Relaxed point defects in Zr2SiCo3 (R-3m)

Each is one defect in a periodic cell, named by the atoms that it adds and removes. Nearby atoms may have rearranged, and its site needn't be the most stable one. Unless it was free, the lattice is the bulk crystal's, which may come from another functional.

One Zr vacancy (Co24Si8Zr15, net moment 3.3 μB), relaxed in r2SCAN:
47
Lattice="-4.9819 2.8763 7.602 -4.9819 -2.8763 -7.602 0 -5.7527 7.602" pbc="T T T"
Si -4.982 -2.876 -7.541
Zr -4.982 -2.876 -1.026
Si -7.462 -4.308 -0.011
Si -2.502 -4.308 -0.011
Si -4.982 -0.012 -0.011
Zr -4.982 -5.599 0.625
Zr -7.34 -1.515 0.625
Zr -2.624 -1.515 0.625
Co -6.194 -3.576 1.881
Co -3.77 -3.576 1.881
Co -4.982 -1.477 1.881
Zr -4.982 -6.184 3.51
Zr -7.847 -1.222 3.51
Zr -2.117 -1.222 3.51
Si -4.982 -2.876 3.787
Zr -7.393 -4.268 4.174
Zr -2.571 -4.268 4.174
Zr -4.982 -0.092 4.174
Co -6.312 -6.42 5.746
Co -3.652 -6.42 5.746
Co -4.982 -4.31 5.693
Co -8.715 -2.256 5.746
Co -1.249 -2.256 5.746
Co -6.224 -2.159 5.693
Co -3.74 -2.159 5.693
Co -7.386 0.047 5.746
Co -2.578 0.047 5.746
Zr -7.495 -4.327 7.107
Zr -2.469 -4.327 7.107
Zr -4.982 0.025 7.107
Zr -4.982 -2.876 8.063
Co -8.709 -5.028 9.479
Co -6.23 -5.027 9.5
Co -3.734 -5.027 9.5
Co -1.255 -5.028 9.479
Co -7.468 -2.882 9.5
Co -2.496 -2.882 9.5
Co -6.221 -0.721 9.5
Co -3.743 -0.721 9.5
Co -4.982 1.428 9.479
Zr -4.982 -2.876 10.914
Si -7.394 -4.269 11.418
Si -2.57 -4.269 11.418
Si -4.982 -0.091 11.418
Co -6.203 -3.581 13.326
Co -3.761 -3.581 13.326
Co -4.982 -1.466 13.326

One Co vacancy (Co23Si8Zr16), relaxed in r2SCAN:
47
Lattice="-4.9819 2.8763 7.602 -4.9819 -2.8763 -7.602 0 -5.7527 7.602" pbc="T T T"
Zr -5.028 -2.863 -3.332
Co -6.22 -5.029 -1.902
Co -6.22 -0.724 -1.899
Co -3.712 -0.739 -1.902
Co -1.27 -0.739 -1.902
Zr -5.028 -2.889 -0.469
Si -9.96 0.001 0.004
Si -4.986 0.001 0.004
Zr -4.981 -5.773 0.507
Zr -7.473 -1.433 0.511
Zr -2.491 -1.397 0.476
Co -2.491 -5.753 1.9
Co -8.714 -3.582 1.895
Co -6.231 -3.582 1.895
Co -3.73 -3.582 1.884
Co -1.252 -3.582 1.884
Co -4.982 -1.438 1.9
Co 0 -1.438 1.9
Co -8.712 0.706 1.917
Co -6.234 0.706 1.917
Co -3.733 0.705 1.906
Co -1.249 0.705 1.906
Zr -4.981 -5.733 3.294
Zr -7.473 -1.48 3.325
Zr -2.491 -1.444 3.29
Si -7.473 -7.188 3.801
Si -2.491 -7.146 3.785
Si -4.978 -2.877 3.797
Si -0.004 -2.877 3.797
Zr -7.473 -4.349 4.287
Zr -2.491 -4.296 4.273
Zr -4.936 0.013 4.27
Co -4.982 -4.314 5.701
Co 0 -4.314 5.701
Co -3.744 -2.152 5.7
Co -8.694 -2.137 5.703
Co -6.252 -2.137 5.703
Co -2.491 0 5.701
Co -3.744 2.152 5.703
Zr -7.473 -4.333 7.13
Zr -2.491 -4.28 7.116
Zr -4.936 -0.013 7.133
Si -7.473 -1.483 7.618
Si -2.491 -1.441 7.602
Zr -4.983 -2.896 8.109
Co -2.491 -2.876 9.502
Zr -4.983 -2.856 10.896

One Si vacancy (Co24Si7Zr16, net moment 1.8 μB), relaxed in r2SCAN:
47
Lattice="-4.9819 2.8763 7.602 -4.9819 -2.8763 -7.602 0 -5.7527 7.602" pbc="T T T"
Co -4.982 -4.257 -5.708
Co -6.178 -2.186 -5.708
Co -3.786 -2.186 -5.708
Si -2.491 -1.438 -3.801
Zr -4.982 -2.876 -3.289
Co -6.222 -5.044 -1.894
Co -3.742 -5.044 -1.894
Co -7.479 -2.866 -1.894
Co -2.485 -2.866 -1.894
Co -6.239 -0.719 -1.894
Co -3.725 -0.719 -1.894
Zr -4.982 -2.876 -0.474
Si -2.491 -4.314 0
Si -4.982 0 0
Zr -4.982 -5.743 0.496
Zr -7.464 -1.443 0.496
Zr -2.5 -1.443 0.496
Co -6.23 -3.597 1.898
Co -3.734 -3.597 1.898
Co -4.982 -1.435 1.898
Zr -4.982 -5.735 3.32
Zr -7.458 -1.447 3.32
Zr -2.506 -1.447 3.32
Si -4.982 -2.876 3.801
Si 0 -2.876 3.801
Si -2.491 1.438 3.801
Zr -7.458 -4.306 4.282
Zr -2.506 -4.306 4.282
Zr -4.982 -0.017 4.282
Co -4.982 -4.318 5.704
Co -6.23 -2.156 5.704
Co -3.734 -2.156 5.704
Zr -7.464 -4.309 7.106
Zr -2.5 -4.309 7.106
Zr -4.982 -0.01 7.106
Si -2.491 -1.438 7.602
Zr -4.982 -2.876 8.076
Co -6.239 -5.034 9.496
Co -3.725 -5.034 9.496
Co -7.479 -2.886 9.496
Co -2.485 -2.886 9.496
Co -6.222 -0.709 9.496
Co -3.742 -0.709 9.496
Zr -4.982 -2.876 10.891
Co -6.178 -3.567 13.31
Co -3.786 -3.567 13.31
Co -4.982 -1.496 13.31
